Relaxed structures: SnZr on amorphous Al2O3

The learned potential PET-MAD made the oxide and the electrode by melting and quenching. DFT then relaxed the atoms toward forces of 0.1 eV/Å.

A periodic stack of oxide and electrode (Al58O87Sn24Zr24), relaxed in r2SCAN:
193
Lattice="10.5 0 0 0 10.5 0 0 0 27.5428" pbc="T T T"
Al 2.888 6.145 0.198
O 6.24 3.585 0.343
O 9.02 4.873 0.425
O 3.552 4.386 0.526
O 6.285 6.07 0.52
Al 0.437 0.752 0.551
Al 5.836 1.894 0.587
O 4.074 1.566 0.668
Al 3.61 10.321 0.786
O 1.158 6.174 0.946
O 1.795 10.077 0.872
Al 2.897 2.846 1.003
Al 7.354 4.795 1.143
Al 1.176 8.107 1.091
Al 5.736 7.732 1.159
O 9.866 8.343 1.333
O 4.062 6.928 1.492
Al 10.177 5.537 1.617
O 5.008 9.572 1.577
O 10.275 1.462 1.998
O 6.315 1.458 2.205
O 8.937 6.394 2.561
O 6.712 7.988 2.61
O 8.216 10.008 2.644
O 2.418 2.678 2.704
O 1.945 7.991 2.721
Al 6.399 10.16 2.687
O 7.436 4.266 2.812
O 0.28 4.38 2.792
Al 8.606 8.218 2.851
Al 0.64 2.672 2.98
Al 3.374 6.856 3.164
Al 6.67 2.757 3.422
Al 9.318 0.701 3.498
O 2.774 5.285 3.717
Al 8.147 5.59 3.991
O 8.021 1.864 4.122
O 5.064 3.182 4.128
Al 3.183 3.522 4.213
Al 1.143 8.573 4.169
O 10.287 9.693 4.241
O 5.998 9.814 4.343
O 0.078 1.782 4.353
Al 0.864 5.226 4.399
O 4.355 7.626 4.473
Al 6.263 7.894 4.482
O 8.276 7.771 4.557
O 6.506 6.041 4.658
O 0.928 6.974 4.947
O 9.586 5.146 4.956
O 2.357 9.492 5.022
O 1.554 3.732 5.174
O 3.427 2.022 5.591
Al 0.599 2.395 5.912
Al 5.059 2.736 5.943
O 7.517 3.81 5.901
Al 3.537 8.397 5.882
Al 2.816 0.424 6.02
Al 8.083 2.072 5.961
Al 10.181 10.114 6.095
Al 6.032 10.191 6.111
O 8.688 0.416 6.194
O 6.267 1.476 6.247
Al 6.443 5.172 6.224
O 6.608 8.483 6.327
Al 8.254 7.777 6.35
O 1.101 0.75 6.521
O 4.261 9.939 6.513
O 9.662 2.961 6.677
O 5.002 4.316 6.659
Al 9.147 4.731 6.687
O 9.942 8.439 6.731
Al 0.822 7.166 6.826
O 7.874 6.116 6.918
O 2.521 7.543 6.963
O 10.468 5.773 7.511
Sn 8.612 3.549 9.555
Sn 1.744 8.133 9.642
Sn 6.8 10.103 9.582
Zr 10.046 6.108 9.68
Sn 4.571 5.167 9.799
Sn 6.08 2.355 9.917
Sn 2.994 0.247 10.013
Sn 7.125 6.209 10.41
Zr 4.707 8.072 10.729
Sn 0.565 3.392 11.042
Sn 10.388 9.879 11.176
Zr 3.547 2.836 11.385
Zr 2.319 5.767 11.378
Zr 8.623 1.571 11.877
Zr 7.754 8.59 11.928
Zr 5.149 0.367 12.068
Zr 8.676 4.758 12.563
Zr 2.489 9.044 12.623
Sn 0 7.084 12.664
Sn 6.242 3.142 12.898
Zr 5.179 5.88 13.039
Zr 1.341 1.427 13.109
Sn 2.59 4.161 13.928
Sn 7.194 0.229 14.184
Zr 5.009 8.711 14.295
Sn 7.688 7.029 14.426
Zr 9.979 9.513 14.35
Zr 4.373 1.754 14.708
Sn 9.513 2.537 14.696
Zr 2.381 7.017 14.817
Zr 10.164 5.518 15.363
Zr 2.33 10.04 15.605
Zr 7.175 4.249 15.69
Sn 5.096 6.359 16.18
Zr 1.714 2.793 16.354
Zr 7.889 8.722 16.879
Zr 7.525 1.297 16.951
Sn 4.934 10.327 16.992
Sn 10.354 0.348 17.09
Sn 0.467 7.922 17.059
Sn 4.85 3.098 17.298
Sn 2.364 5.397 17.6
Sn 9.633 3.465 17.724
Sn 8.251 6.006 18.004
Zr 3.419 8.055 17.999
Zr 5.469 5.823 19.068
Zr 7.081 3.33 19.264
Sn 6.976 10.389 19.36
O 3.419 8.755 20.128
O 0.024 2.379 20.549
Al 5.206 8.738 20.533
O 6.148 7.198 20.634
O 1.544 4.999 20.807
O 4.436 5.101 20.855
O 0.54 9.737 20.874
O 8.684 10.273 20.91
Al 10.122 0.774 20.997
O 6.332 2.802 21.226
O 9.429 7.085 21.245
Al 2.09 9.08 21.254
Al 0.443 6.223 21.445
Al 0.765 3.522 21.551
Al 7.577 6.781 21.602
Al 5.864 4.457 21.665
Al 3.054 4.759 21.788
Al 9.41 8.876 21.759
O 1.688 7.436 21.972
O 2.365 3.16 22.293
O 5.095 9.135 22.261
O 7.794 8.283 22.585
O 7.01 0.611 22.747
O 10.485 4.825 22.657
O 7.014 5.432 22.713
O 2.415 10.093 22.725
Al 5.964 2.065 22.839
O 10.103 1.174 22.855
O 4.899 3.699 23.145
Al 6.639 9.452 23.139
O 10.267 9.123 23.327
O 3.194 5.643 23.392
O 4.456 1.154 23.451
Al 8.446 1.279 23.548
Al 4.083 9.834 23.513
Al 3.185 2.351 23.641
Al 2.314 7.137 23.611
Al 0.899 0.097 23.718
O 7.451 2.794 23.797
Al 7.242 4.501 24.249
Al 10.425 5.255 24.351
O 3.287 8.364 24.405
O 1.723 1.561 24.485
O 0.766 6.814 24.476
O 5.709 9.521 24.643
Al 4.21 4.819 24.674
O 8.488 0.243 24.919
Al 10.379 8.379 24.909
O 8.774 5.005 25.008
O 3.226 3.388 25.138
O 1.136 9.614 25.345
O 5.889 4.71 25.384
O 0.533 4.154 25.641
Al 1.67 2.79 25.766
Al 2.66 8.93 25.96
O 9.311 7.901 26.117
O 3.892 5.88 26.207
Al 8.335 0.975 26.445
Al 9.395 4.106 26.436
Al 5.866 9.762 26.354
O 8.984 2.508 26.631
O 4.052 9.801 26.665
O 6.571 0.842 26.905
Al 5.208 4.932 27.114
O 2.24 7.808 27.197
O 6.894 8.7 27.427
O 9.452 10.48 27.41
O 1.518 2.201 27.461
Al 8.791 8.79 27.467

A periodic stack of oxide and electrode (Al58O87Sn24Zr24), relaxed in r2SCAN:
193
Lattice="10.5 0 0 0 10.5 0 0 0 27.7639" pbc="T T T"
O 10.262 7.348 0.054
O 4.005 5.154 0.207
O 4.685 2.314 0.289
O 6.833 4.025 0.343
Al 5.938 8.53 0.339
O 5.843 10.229 0.395
O 0.523 1.601 0.651
Al 0.724 3.357 0.795
Al 5.189 3.983 0.788
O 7.602 8.039 0.797
O 4.547 7.599 0.92
Al 2.459 5.235 1.071
O 0.475 9.57 1.111
Al 5.77 1.179 1.264
Al 7.994 3.464 1.468
O 7.531 1.696 1.69
O 9.767 3.867 1.658
O 2.268 3.589 1.75
O 1.77 6.683 1.811
Al 0.287 7.838 1.791
Al 0.946 0.504 2.034
O 9.326 6.816 2.515
O 4.91 4.04 2.595
Al 4.655 7.478 2.677
Al 7.735 7.648 2.678
Al 8.354 0.614 2.84
O 2.452 0.925 2.788
O 4.858 1.43 2.792
O 6.216 6.629 2.771
Al 3.453 2.709 2.86
O 7.767 4.417 2.914
O 7.785 9.455 3.035
Al 9.537 5.09 3.101
O 4.677 9.114 3.097
O 10.121 0.698 3.171
Al 3.896 0.067 3.431
Al 6.215 4.992 3.512
Al 1.855 6.764 3.619
O 0.823 8.263 3.566
O 0.771 5.346 3.823
O 3.617 6.526 3.764
O 8.049 1.082 4.492
O 2.818 3.093 4.488
O 7.614 7.593 4.676
O 9.194 4.902 4.904
Al 7.714 9.334 4.872
Al 10.107 0.615 4.99
O 3.82 0.048 5.178
O 6.54 5.145 5.266
Al 0.335 8.508 5.342
O 9.364 9.583 5.401
O 10.382 2.252 5.515
O 1.834 6.96 5.539
Al 0.416 5.77 5.565
Al 3.636 6.506 5.648
Al 6.892 1.471 5.728
Al 1.441 3.038 5.691
Al 8.147 6.228 5.677
O 5.53 2.607 5.799
O 1.149 10.195 5.792
O 6.475 10.193 5.906
Al 3.909 3.213 5.976
O 9.855 7.097 5.983
O 4.587 7.831 6.109
Al 9.337 3.663 6.241
O 3.767 4.895 6.248
Al 4.853 9.488 6.258
Al 2.656 0.396 6.464
O 7.885 2.693 6.565
O 0.576 4.331 6.55
O 2.587 2.153 6.729
Al 6.581 4.015 6.708
O 8.232 5.082 7.16
O 3.914 10.277 7.61
Sn 6.339 7.92 9.033
Zr 7.732 5.395 9.202
Sn 5.376 3.456 9.296
Zr 4.928 0.147 9.423
Sn 9.388 7.724 9.972
Sn 10.348 4.511 10.341
Sn 7.72 10.497 10.277
Sn 2.539 0.528 10.948
Sn 4.321 8.258 11.137
Zr 2.535 3.498 11.193
Zr 5.186 5.514 11.505
Zr 10.318 9.892 11.556
Zr 7.762 2.508 11.792
Zr 2.014 6.516 11.779
Sn 8.134 5.382 12.167
Zr 7.199 8.153 12.259
Sn 10.482 2.002 12.568
Sn 5.067 2.827 12.667
Zr 5.069 10.421 13.012
Sn 9.984 7.598 13.388
Sn 2.269 9.137 13.365
Zr 0.202 4.653 13.496
Zr 2.537 1.709 13.897
Sn 3.22 4.828 13.938
Sn 7.782 0.081 14.078
Zr 4.67 7.394 14.133
Zr 6.651 4.788 14.619
Zr 0.015 10.19 15.011
Zr 9.094 2.557 15.213
Zr 5.613 1.889 15.426
Zr 1.63 6.971 15.377
Zr 8.498 8 15.997
Zr 1.452 3.631 16.071
Sn 5.719 9.49 16.139
Zr 2.918 10.073 16.109
Sn 9.432 5.269 16.154
Zr 4.282 4.507 16.758
Sn 6.144 6.521 16.993
Zr 8.198 0.383 17.167
Sn 7.124 3.259 17.526
Sn 0.454 1.301 17.599
Sn 0.633 8.771 17.633
Sn 3.497 1.902 17.742
Sn 1.767 5.566 18.187
Zr 3.659 7.771 18.248
Zr 9.786 3.636 18.824
Sn 9.383 6.623 18.835
Sn 6.96 8.689 18.759
O 3.615 7.868 20.416
O 5.346 10.427 20.733
O 9.064 3.193 20.828
O 1.993 5.087 21.057
Al 2.473 6.714 21.204
O 6.133 2.797 21.343
Al 4.192 9.31 21.328
Al 7.584 3.86 21.446
O 0.909 7.6 21.373
O 2.563 10.161 21.439
O 0.98 2.346 21.476
O 7.507 5.669 21.511
O 10.297 0.052 21.647
Al 6.294 1.019 21.63
Al 8.87 6.865 21.561
Al 1.027 9.301 21.709
Al 9.777 1.862 21.849
O 8.031 0.956 21.946
O 3.354 2.609 21.963
Al 1.913 3.75 22.037
O 8.265 8.403 22.028
Al 2.25 1.245 22.09
O 4.853 5.146 22.248
Al 4.807 3.44 22.352
Al 8.798 9.941 22.446
Al 6.377 5.596 22.893
O 4.59 8.826 22.983
O 9.749 6.377 23.099
O 2.65 6.851 23.051
O 5.589 0.879 23.275
O 7.349 4.01 23.302
Al 0.904 7.173 23.397
O 0.887 8.94 23.457
O 9.892 2.538 23.566
O 1.71 0.983 23.767
O 1.878 3.887 23.843
O 5.989 6.857 24.009
Al 4.062 7.316 24.031
O 4.8 3.366 24.221
O 9.216 10.23 24.152
Al 8.513 3.221 24.443
Al 4.977 9.967 24.371
Al 0.497 10.295 24.547
Al 5.762 1.962 24.658
Al 1.085 2.422 24.687
Al 9.43 6.073 24.847
Al 3.325 4.171 24.932
O 6.69 9.536 25.02
O 7.489 1.853 25.171
O 0.609 6.557 25.154
Al 6.784 7.778 25.239
O 3.827 8.771 25.244
O 3.827 5.86 25.333
Al 8.091 0.128 25.435
O 9.081 4.508 25.421
O 4.725 0.891 25.574
O 8.431 7.361 25.702
O 0.206 1.293 25.775
O 2.651 2.826 25.97
O 0.918 9.396 26.037
Al 2.593 9.107 26.488
O 5.765 7.502 26.617
Al 3.61 1.523 26.794
Al 0.993 6.532 26.853
O 8.953 9.992 26.897
Al 4.199 6.683 27.02
O 2.519 7.403 27.062
Al 0.285 0.163 27.216
O 2.715 0.139 27.333
Al 8.839 8.215 27.289
O 1.185 4.885 27.608

A periodic stack of oxide and electrode (Al58O87Sn24Zr24), relaxed in r2SCAN:
193
Lattice="10.5 0 0 0 10.5 0 0 0 27.9641" pbc="T T T"
O 7.922 9.837 0.055
Al 3.669 1.45 0.276
O 4.577 2.986 0.302
Al 9.182 5.534 0.509
Al 1.978 5.704 0.472
O 5.601 7.717 0.483
O 5.009 0.134 0.588
Al 4.351 9.002 0.702
Al 6.24 3.383 0.817
O 8.564 3.839 0.792
Al 9.716 9.826 0.786
Al 6.716 0.193 1.016
O 7.122 1.875 1.002
O 0.326 5.278 0.987
O 8.097 6.689 1.04
O 9.795 1.046 1.104
O 1.085 9.706 1.121
O 2.212 7.298 1.241
Al 1.169 0.989 1.572
O 5.747 4.983 1.645
Al 6.526 6.638 1.651
Al 8.838 2.353 1.872
O 2.484 4.731 2.043
O 2.964 1.473 2.075
O 9.361 8.931 2.242
O 3.912 9.093 2.416
Al 4.158 4.921 2.538
O 0.182 2.784 2.573
Al 0.764 4.469 2.559
O 6.706 9.88 2.648
Al 2.848 7.726 2.836
O 4.181 6.548 3.245
O 6.832 7.293 3.301
Al 7.955 8.729 3.307
O 0.771 0.36 3.364
O 7.936 2.344 3.358
Al 0.153 9.204 3.473
Al 3.604 2.144 3.569
Al 5.104 9.853 3.58
O 4.53 3.701 3.745
O 5.034 1.102 3.949
O 10.482 5.144 3.899
O 1.49 8.088 3.894
Al 0.589 1.923 4.123
Al 6.781 1.672 4.45
O 2.153 2.733 4.477
Al 5.444 7.106 4.459
O 9.221 8.811 4.588
O 5.025 8.703 4.836
O 7.452 0.357 5.335
O 2.357 5.906 5.432
O 10.133 1.644 5.506
Al 5.101 4.069 5.462
O 5.798 5.729 5.53
Al 10.106 5.232 5.569
Al 1.555 7.427 5.649
O 6.446 2.949 5.695
Al 2.29 4.188 5.748
O 8.476 4.804 6.116
O 10.386 6.903 6.125
Al 8.847 0.654 6.26
Al 9.181 8.211 6.273
O 0.637 3.99 6.395
O 3.778 3.732 6.454
O 1.731 8.883 6.546
Al 7.162 5.915 6.727
O 7.677 7.515 6.686
Al 7.67 3.401 6.893
O 9.641 9.759 7.054
Al 0.038 2.484 7.168
O 8.709 2.106 7.382
Al 0.92 10.039 7.513
O 1.093 1.243 7.682
O 6.829 4.58 7.964
Sn 4.41 6.632 9.375
Sn 3.025 4.07 9.456
Sn 10.31 4.194 9.645
Zr 6.552 4.589 10.053
Sn 8.89 6.798 10.096
Sn 1.156 9.588 10.19
Sn 8.287 2.152 10.924
Sn 4.808 2.272 11.138
Zr 1.138 6.698 11.133
Sn 3.691 8.672 11.261
Zr 6.503 7.52 11.589
Sn 6.721 10.393 11.949
Sn 1.709 3.906 12.146
Zr 9.606 10.253 12.225
Sn 1.959 0.947 12.289
Zr 4.013 5.777 12.338
Zr 9.183 4.445 12.483
Sn 9.358 7.384 13.003
Zr 1.782 8.501 13.604
Zr 4.491 0.494 13.733
Sn 5.551 3.446 13.686
Zr 7.982 1.696 14.176
Zr 6.931 6.004 14.207
Zr 0.89 5.571 14.304
Sn 4.715 8.074 14.377
Zr 1.047 2.374 14.699
Zr 7.531 9.201 14.675
Sn 10.314 10.26 15.231
Zr 3.674 5.404 15.269
Sn 9.178 4.018 15.53
Sn 3.746 2.415 16.038
Zr 2.751 10.044 16.123
Zr 6.353 4.023 16.607
Sn 1.395 7.37 16.579
Zr 6.168 7.317 16.842
Zr 5.915 0.388 16.967
Zr 9.013 1.602 17.248
Zr 1.27 4.384 17.232
Zr 8.988 6.164 17.501
Sn 8.425 9.163 17.632
Sn 1.267 1.682 18.195
Sn 3.861 5.77 18.15
Zr 0.731 9.299 18.674
Sn 3.558 0.001 19.04
Sn 6.854 2.45 19.036
Zr 4.011 3.027 19.085
Sn 5.858 8.636 19.434
Zr 6.491 5.453 19.472
O 8.725 5.809 19.654
Al 9.754 4.293 20.26
Al 9.736 7.025 20.568
O 0.504 8.334 20.56
O 0.107 2.804 20.942
O 3.178 3.372 20.985
O 0.267 5.601 21.101
Al 4.516 4.573 21.482
O 6.536 5.952 21.535
O 8.559 7.846 21.62
O 8.56 0.586 21.659
Al 1.734 2.563 21.669
O 8.447 3.806 21.675
Al 9.212 2.151 21.871
O 1.754 0.9 22.109
O 3.408 5.88 22.179
Al 1.152 8.661 22.178
Al 1.629 5.486 22.258
Al 8.698 9.521 22.309
O 2.838 9.027 22.425
Al 7.216 4.692 22.581
Al 7.013 7.345 22.594
O 5.652 3.861 22.843
Al 3.162 0.344 22.922
O 1.562 3.835 22.984
O 1.349 7.047 23.112
O 10.348 9.444 23.066
Al 3.538 7.491 23.163
O 5.316 7.699 23.222
O 7.345 9.064 23.389
O 3.64 2.081 23.468
O 9.558 2.189 23.622
O 7.724 5.991 23.759
Al 5.254 2.581 24.081
Al 5.758 9.175 24.135
O 4.345 10.205 24.072
Al 2.741 3.556 24.42
O 6.726 1.737 24.489
O 10.227 5.13 24.631
Al 10.383 3.362 24.7
Al 8.394 1.451 24.81
O 2.439 5.34 24.846
Al 10.491 9.421 24.827
Al 0.962 6.442 24.906
O 3.205 7.849 24.939
O 10.09 7.653 25.02
Al 8.801 6.334 25.185
O 1.422 2.681 25.321
O 4.339 3.527 25.311
O 8.977 10.302 25.35
O 1.48 10.191 25.386
Al 3.652 9.588 25.738
O 9.087 2.7 25.925
O 5.473 8.985 25.897
Al 3.271 6.395 26.053
O 7.685 7.584 26.086
Al 1.887 1.224 26.229
O 5.072 6.108 26.184
O 3.597 0.821 26.432
Al 8.539 9.03 26.592
O 8.888 5.362 26.723
Al 6.014 7.484 26.662
Al 4.753 4.306 26.833
O 1.526 6.828 26.78
Al 8.226 3.758 26.969
O 6.515 3.947 27.088
O 10.169 8.828 27.311
O 3.27 5.139 27.428
O 3.159 8.88 27.377
O 1.79 1.597 27.934
Al 1.463 8.407 27.872
